Relaxed structures: Fddd TiGe2(111) on I4/mmm TiAl3(001)

5 cells of TiGe2(111) on 8 of TiAl3(001), with [2-1-1] along [100]; the film is strained by −0.2% and −3.7% in the plane and +1.5% along its normal. The learned potential PET-MAD placed the film on the substrate, for up to three pairs of terminations. DFT then relaxed up to 6 Å on each side of the interface, with the rest of the substrate held and the rest of the film rigid, and the same atoms of each slab alone.

The interface (72 Al, 60 Ge and 54 Ti atoms), relaxed in r2SCAN+rVV10:
186
Lattice="-7.6313 0 0 -3.8156 -15.2625 0 0 0 38.4" pbc="T T F"
Al -9.541 -15.261 7.549
Al -5.726 -15.261 7.549
Al -7.631 -13.354 7.549
Al -3.816 -13.354 7.549
Al -9.541 -11.445 7.549
Al -5.726 -11.445 7.549
Al -7.631 -9.539 7.549
Al -3.816 -9.539 7.549
Al -5.726 -7.629 7.549
Al -1.91 -7.629 7.549
Al -7.631 -5.723 7.549
Al -3.816 -5.723 7.549
Al -5.726 -3.814 7.549
Al -1.91 -3.814 7.549
Al -7.631 -1.907 7.549
Al -3.816 -1.907 7.549
Al -9.54 -13.355 9.647
Al -5.724 -13.355 9.647
Ti -7.63 -11.448 9.589
Ti -3.815 -11.448 9.589
Al -9.54 -9.539 9.647
Al -5.724 -9.539 9.647
Ti -7.63 -7.633 9.589
Ti -3.815 -7.633 9.589
Al -5.724 -5.724 9.647
Al -1.908 -5.724 9.647
Ti -7.63 -3.817 9.589
Ti -3.815 -3.817 9.589
Al -5.724 -1.908 9.647
Al -1.908 -1.908 9.647
Ti -7.63 -0.001 9.589
Ti -3.815 -0.001 9.589
Al -7.631 -13.356 11.735
Al -3.816 -13.356 11.735
Al -9.54 -11.447 11.734
Al -5.724 -11.447 11.734
Al -7.631 -9.54 11.735
Al -3.816 -9.54 11.735
Al -5.724 -7.631 11.734
Al -1.909 -7.631 11.734
Al -7.631 -5.724 11.735
Al -3.816 -5.724 11.735
Al -5.724 -3.815 11.734
Al -1.909 -3.815 11.734
Al -7.632 -1.909 11.735
Al -3.816 -1.909 11.735
Al -5.724 0 11.734
Al -1.908 0 11.734
Al -0.002 -0.008 13.849
Ti -9.541 -13.355 13.871
Ti -5.733 -13.356 13.874
Al -7.637 -11.446 13.861
Al -3.821 -11.444 13.852
Ti -9.543 -9.543 13.877
Ti -5.732 -9.54 13.869
Al -7.641 -7.631 13.859
Al -3.82 -7.631 13.861
Ti -5.728 -5.725 13.857
Ti -1.915 -5.727 13.859
Al -7.632 -3.821 13.855
Al -3.82 -3.825 13.855
Ti -5.718 -1.914 13.863
Ti -1.914 -1.912 13.863
Al -3.817 -0.004 13.857
Al -3.845 -13.364 15.946
Al -7.622 -13.361 15.979
Al -9.552 -11.425 16.007
Al -5.731 -11.433 15.99
Al -7.668 -9.518 15.984
Al -3.814 -9.521 15.988
Al -5.729 -7.588 15.961
Al -1.926 -7.612 16.01
Al -7.641 -5.722 15.985
Al -3.834 -5.721 15.997
Al -5.729 -3.842 16
Al -1.909 -3.848 15.964
Al -7.622 -1.945 15.965
Al -3.823 -1.937 15.977
Al -5.714 -0.045 15.976
Al -1.921 -0.035 15.977
Al -9.587 -13.389 17.848
Al -5.737 -9.454 17.911
Al -5.7 -13.376 17.989
Al -1.914 -1.977 17.998
Al -9.557 -9.491 18.15
Ti -7.6 -7.568 18.106
Ti -3.772 -3.839 18.134
Al -5.652 -1.959 18.1
Ti -7.585 -0.102 18.061
Ti -7.683 -11.491 18.22
Ti -3.833 -11.423 18.193
Ti -3.877 -7.592 18.174
Al -5.758 -5.689 18.226
Al -1.909 -5.743 18.151
Ti -7.684 -3.852 18.151
Ti -7.64 -15.216 18.301
Ge -5.71 -11.091 19.914
Ge -7.483 -2.091 19.929
Ge -3.492 -13.617 19.967
Ge -7.546 -9.284 19.958
Ge -3.796 -5.663 19.951
Ge -1.687 -0.177 19.964
Ge -7.79 -5.814 20.146
Ge -3.748 -2.118 20.081
Ge -8.421 -13.196 20.175
Ge -3.88 -9.31 20.212
Ti -5.767 -7.352 20.843
Ti -9.469 -10.769 20.862
Ti -1.945 -3.942 20.9
Ti -5.646 -0.475 20.915
Ti -5.798 -13.219 21.192
Ti -6.525 -4.045 21.704
Ti -2.689 -7.13 21.849
Ti -2.705 -0.963 22.149
Ti -6.446 -10.123 22.163
Ti -10.274 -13.186 22.254
Ge -8.019 -8.011 22.306
Ge -4.202 -4.928 22.317
Ge -4.126 -11.134 22.362
Ge -8.065 -2.031 22.409
Ge -7.929 -14.145 22.479
Ge -5.007 -2.125 23.042
Ge -4.891 -8.182 23.13
Ge -8.775 -5.178 23.07
Ge -4.903 -14.293 23.316
Ge -8.701 -11.229 23.252
Ge -6.425 -6.066 23.534
Ge -2.577 -9.122 23.615
Ge -2.667 -3.077 23.616
Ge -6.423 -0.039 23.64
Ge -6.421 -12.216 23.667
Ge -3.449 -6.13 24.524
Ge -3.441 -12.201 24.637
Ge -7.263 -9.136 24.575
Ge -7.223 -3.07 24.597
Ge -3.44 -0.039 24.65
Ti -4.929 -10.156 24.939
Ti -8.754 -13.236 24.978
Ti -8.746 -7.081 24.968
Ti -4.928 -4.066 24.965
Ti -1.117 -1.049 24.966
Ti -5.765 -13.295 25.91
Ti -9.581 -10.242 25.91
Ti -5.765 -7.19 25.91
Ti -1.95 -4.137 25.91
Ti -5.765 -1.085 25.91
Ge -11.071 -14.274 26.217
Ge -7.255 -11.221 26.217
Ge -3.439 -8.169 26.217
Ge -7.255 -5.116 26.217
Ge -3.439 -2.064 26.217
Ge -8.069 -14.345 27.227
Ge -4.253 -11.292 27.227
Ge -8.069 -8.24 27.227
Ge -4.253 -5.187 27.227
Ge -8.068 -2.135 27.227
Ge -9.538 -12.226 27.611
Ge -5.722 -9.174 27.611
Ge -1.906 -6.121 27.611
Ge -5.722 -3.069 27.611
Ge -1.906 -0.016 27.611
Ge -6.521 -12.336 28.417
Ge -2.705 -9.284 28.417
Ge -6.521 -6.231 28.417
Ge -2.706 -3.179 28.417
Ge -6.521 -0.126 28.417
Ti -4.185 -13.301 28.938
Ti -8.001 -10.248 28.938
Ti -4.185 -7.196 28.938
Ti -8.001 -4.143 28.938
Ti -4.185 -1.091 28.938
Ti -8.782 -13.393 29.784
Ti -4.967 -10.341 29.784
Ti -8.782 -7.288 29.784
Ti -4.967 -4.236 29.784
Ti -1.151 -1.183 29.784
Ge -6.495 -14.503 30.256
Ge -10.31 -11.451 30.256
Ge -6.495 -8.398 30.256
Ge -2.679 -5.346 30.256
Ge -6.495 -2.293 30.256
Ge -10.49 -15.04 30.898
Ge -6.674 -11.987 30.898
Ge -2.859 -8.935 30.898
Ge -6.675 -5.882 30.898
Ge -2.859 -2.83 30.898

The strained slab of Fddd TiGe2(111) alone (60 Ge and 30 Ti atoms), relaxed in r2SCAN+rVV10:
90
Lattice="-7.6313 0 0 -3.8156 -15.2625 0 0 0 24" pbc="T T F"
Ge -8.034 -14.507 6.493
Ge -4.219 -11.455 6.493
Ge -8.035 -8.402 6.493
Ge -4.219 -5.35 6.493
Ge -8.034 -2.297 6.493
Ge -4.358 -15.066 7.118
Ge -8.174 -12.014 7.118
Ge -4.358 -8.961 7.118
Ge -8.174 -5.908 7.118
Ge -4.358 -2.856 7.118
Ti -5.875 -13.134 7.648
Ti -9.69 -10.081 7.648
Ti -5.875 -7.028 7.648
Ti -2.059 -3.976 7.648
Ti -5.875 -0.924 7.648
Ti -10.436 -13.25 8.488
Ti -6.62 -10.198 8.488
Ti -2.804 -7.145 8.488
Ti -6.62 -4.093 8.488
Ti -2.804 -1.04 8.488
Ge -8.107 -14.207 8.968
Ge -4.292 -11.154 8.968
Ge -8.107 -8.102 8.968
Ge -4.292 -5.049 8.968
Ge -8.107 -1.997 8.968
Ge -5.066 -14.318 9.791
Ge -8.881 -11.265 9.791
Ge -5.066 -8.213 9.791
Ge -8.881 -5.16 9.791
Ge -5.066 -2.108 9.791
Ge -6.564 -12.216 10.191
Ge -2.748 -9.164 10.191
Ge -6.564 -6.111 10.191
Ge -2.748 -3.059 10.191
Ge -6.564 -0.006 10.191
Ge -3.551 -12.27 11.178
Ge -7.367 -9.217 11.178
Ge -3.551 -6.165 11.178
Ge -7.367 -3.112 11.178
Ge -3.551 -0.06 11.178
Ti -8.859 -13.249 11.509
Ti -5.043 -10.197 11.509
Ti -8.859 -7.144 11.509
Ti -5.043 -4.092 11.509
Ti -1.228 -1.039 11.509
Ti -5.9 -13.314 12.485
Ti -9.715 -10.262 12.485
Ti -5.9 -7.209 12.485
Ti -2.084 -4.157 12.485
Ti -5.9 -1.104 12.485
Ge -3.574 -14.293 12.792
Ge -7.389 -11.241 12.792
Ge -3.574 -8.188 12.792
Ge -7.389 -5.136 12.792
Ge -3.574 -2.083 12.792
Ge -8.203 -14.364 13.802
Ge -4.387 -11.312 13.802
Ge -8.203 -8.259 13.802
Ge -4.387 -5.207 13.802
Ge -0.572 -2.154 13.802
Ge -9.672 -12.246 14.186
Ge -5.856 -9.193 14.186
Ge -2.041 -6.141 14.186
Ge -5.856 -3.088 14.186
Ge -2.041 -0.036 14.186
Ge -6.655 -12.356 14.992
Ge -2.84 -9.303 14.992
Ge -6.655 -6.251 14.992
Ge -2.84 -3.198 14.992
Ge -6.655 -0.146 14.992
Ti -4.319 -13.32 15.512
Ti -8.135 -10.268 15.512
Ti -4.319 -7.215 15.512
Ti -8.135 -4.163 15.512
Ti -4.319 -1.11 15.512
Ti -8.917 -13.413 16.358
Ti -5.101 -10.36 16.358
Ti -8.917 -7.308 16.358
Ti -5.101 -4.255 16.358
Ti -1.285 -1.203 16.358
Ge -6.629 -14.523 16.831
Ge -10.445 -11.47 16.831
Ge -6.629 -8.418 16.831
Ge -2.813 -5.365 16.831
Ge -6.629 -2.313 16.831
Ge -10.624 -15.059 17.473
Ge -6.809 -12.007 17.473
Ge -2.993 -8.954 17.473
Ge -6.809 -5.902 17.473
Ge -2.993 -2.849 17.473

The interface (72 Al, 60 Ge and 54 Ti atoms), relaxed in r2SCAN+rVV10:
186
Lattice="-7.6313 0 0 -3.8156 -15.2625 0 0 0 38.4" pbc="T T F"
Al -7.633 -11.452 7.444
Al -3.818 -11.452 7.444
Al -7.633 -7.636 7.444
Al -3.818 -7.636 7.444
Al -7.633 -3.82 7.444
Al -3.818 -3.82 7.444
Al -3.818 -0.005 7.444
Al -0.002 -0.005 7.444
Ti -9.541 -13.36 7.548
Ti -5.726 -13.36 7.548
Ti -9.541 -9.545 7.548
Ti -5.726 -9.545 7.548
Ti -5.725 -5.729 7.548
Ti -1.91 -5.729 7.548
Ti -5.726 -1.913 7.548
Ti -1.91 -1.913 7.548
Al -7.633 -13.354 9.594
Al -3.817 -13.354 9.594
Al -9.543 -11.449 9.593
Al -5.727 -11.449 9.593
Al -7.633 -9.538 9.594
Al -3.817 -9.538 9.594
Al -5.727 -7.633 9.593
Al -1.911 -7.633 9.593
Al -7.633 -5.723 9.594
Al -3.817 -5.723 9.594
Al -5.727 -3.817 9.593
Al -1.911 -3.817 9.593
Al -7.633 -1.907 9.594
Al -3.817 -1.907 9.594
Al -5.727 -0.002 9.593
Al -1.911 -0.002 9.593
Al -9.54 -13.355 11.732
Al -5.725 -13.355 11.732
Al -9.54 -9.539 11.732
Al -5.725 -9.539 11.732
Al -5.725 -5.724 11.732
Al -1.909 -5.724 11.732
Al -5.725 -1.908 11.732
Al -1.909 -1.908 11.732
Ti -7.632 -11.447 11.795
Ti -3.816 -11.447 11.795
Ti -7.632 -7.631 11.795
Ti -3.816 -7.631 11.795
Ti -7.632 -3.816 11.795
Ti -3.816 -3.816 11.795
Ti -3.816 0 11.795
Ti 0 0 11.795
Al -7.635 -13.361 13.9
Al -3.818 -13.368 13.908
Al -9.536 -11.455 13.897
Al -5.739 -11.454 13.899
Al -7.637 -9.55 13.883
Al -3.818 -9.545 13.871
Al -5.722 -7.635 13.882
Al -1.917 -7.63 13.883
Al -7.631 -5.715 13.881
Al -3.819 -5.714 13.899
Al -5.709 -3.81 13.914
Al -1.917 -3.811 13.916
Al -7.629 -1.9 13.925
Al -3.814 -1.907 13.918
Al -5.734 -0.002 13.926
Al -1.896 -0.001 13.923
Al -3.824 -11.435 15.886
Al -3.823 -7.654 15.906
Al -7.636 -7.64 15.867
Al -7.618 -3.831 15.947
Al -7.632 -15.247 15.954
Al -3.824 -15.247 16.045
Al -7.653 -11.459 15.965
Ti -9.518 -9.533 16.038
Ti -5.766 -9.543 16.01
Ti -1.946 -5.745 16.021
Al -3.816 -3.798 16.01
Ti -9.553 -13.337 16.087
Ti -5.723 -13.339 16.089
Ti -5.675 -5.741 16.054
Ti -5.73 -1.898 16.124
Ti -1.876 -1.913 16.115
Al -3.821 -9.56 17.849
Al -7.603 -5.842 17.801
Al -3.799 -1.847 18.012
Al -9.544 -15.207 18.143
Al -7.638 -13.329 18.068
Al -3.84 -13.225 18.087
Al -9.582 -11.414 18.126
Al -5.77 -11.369 18.074
Al -7.68 -9.508 18.096
Al -5.726 -7.703 18.078
Al -1.969 -7.612 18.099
Al -3.843 -5.743 18.134
Al -1.868 -3.924 18.09
Al -5.766 -15.219 18.172
Al -5.798 -3.837 18.172
Al -7.642 -1.876 18.188
Ge -7.731 -11.44 19.85
Ge -3.807 -3.538 19.839
Ge -3.896 -14.922 19.88
Ge -3.933 -8.099 19.893
Ge -7.777 -7.554 19.902
Ge -4.137 -11.017 20.016
Ge -7.861 -4.806 19.988
Ge -8.465 -14.524 20.526
Ge -0.825 -2.255 20.785
Ti -6.275 -9.464 21.034
Ti -2.363 -6.238 21.024
Ge -4.811 -5.563 21.006
Ti -10.068 -12.544 21.176
Ti -2.403 -0.3 21.211
Ti -6.186 -3.356 21.256
Ti -7.184 -12.628 22.102
Ti -3.328 -9.512 22.091
Ge -4.783 -13.447 22.162
Ti -7.092 -6.357 22.173
Ge -4.744 -1.306 22.184
Ti -7.075 -0.345 22.247
Ge -8.607 -10.402 22.272
Ti -3.266 -3.367 22.305
Ge -8.601 -4.328 22.496
Ge -4.897 -7.569 22.563
Ge -5.544 -10.741 23.157
Ge -9.361 -7.596 23.16
Ge -9.364 -13.665 23.364
Ge -1.723 -1.389 23.449
Ge -5.51 -4.427 23.496
Ge -3.194 -11.539 23.721
Ge -7.081 -8.573 23.691
Ge -7.005 -14.583 23.769
Ge -3.176 -5.469 23.785
Ge -7.011 -2.358 23.811
Ge -7.88 -11.531 24.632
Ge -4.076 -14.553 24.655
Ge -7.881 -5.48 24.729
Ge -4.058 -2.355 24.695
Ge -4.026 -8.511 24.764
Ti -5.559 -12.537 25.094
Ti -9.361 -9.502 25.073
Ti -5.554 -6.485 25.081
Ti -1.732 -3.405 25.105
Ti -5.558 -0.342 25.088
Ti -10.204 -12.628 26.04
Ti -6.389 -9.575 26.04
Ti -2.573 -6.523 26.04
Ti -6.389 -3.47 26.04
Ti -2.573 -0.418 26.04
Ge -7.878 -13.607 26.347
Ge -4.063 -10.554 26.347
Ge -7.878 -7.502 26.347
Ge -4.063 -4.449 26.347
Ge -7.878 -1.397 26.347
Ge -4.876 -13.678 27.357
Ge -8.692 -10.626 27.357
Ge -4.876 -7.573 27.357
Ge -8.692 -4.521 27.357
Ge -4.876 -1.468 27.357
Ge -10.161 -14.612 27.741
Ge -6.345 -11.559 27.741
Ge -2.53 -8.507 27.741
Ge -6.345 -5.454 27.741
Ge -2.53 -2.402 27.741
Ge -7.144 -14.722 28.547
Ge -3.329 -11.669 28.547
Ge -7.144 -8.617 28.547
Ge -3.329 -5.564 28.547
Ge -7.144 -2.512 28.547
Ti -8.624 -12.634 29.067
Ti -4.808 -9.581 29.067
Ti -8.624 -6.529 29.067
Ti -4.808 -3.476 29.067
Ti -0.993 -0.424 29.067
Ti -5.59 -12.726 29.913
Ti -9.406 -9.674 29.913
Ti -5.59 -6.621 29.913
Ti -1.774 -3.569 29.913
Ti -5.59 -0.516 29.913
Ge -10.934 -13.836 30.386
Ge -7.118 -10.784 30.386
Ge -3.302 -7.731 30.386
Ge -7.118 -4.679 30.386
Ge -3.302 -1.626 30.386
Ge -7.298 -14.373 31.028
Ge -3.482 -11.321 31.028
Ge -7.298 -8.268 31.028
Ge -3.482 -5.216 31.028
Ge -7.298 -2.163 31.028
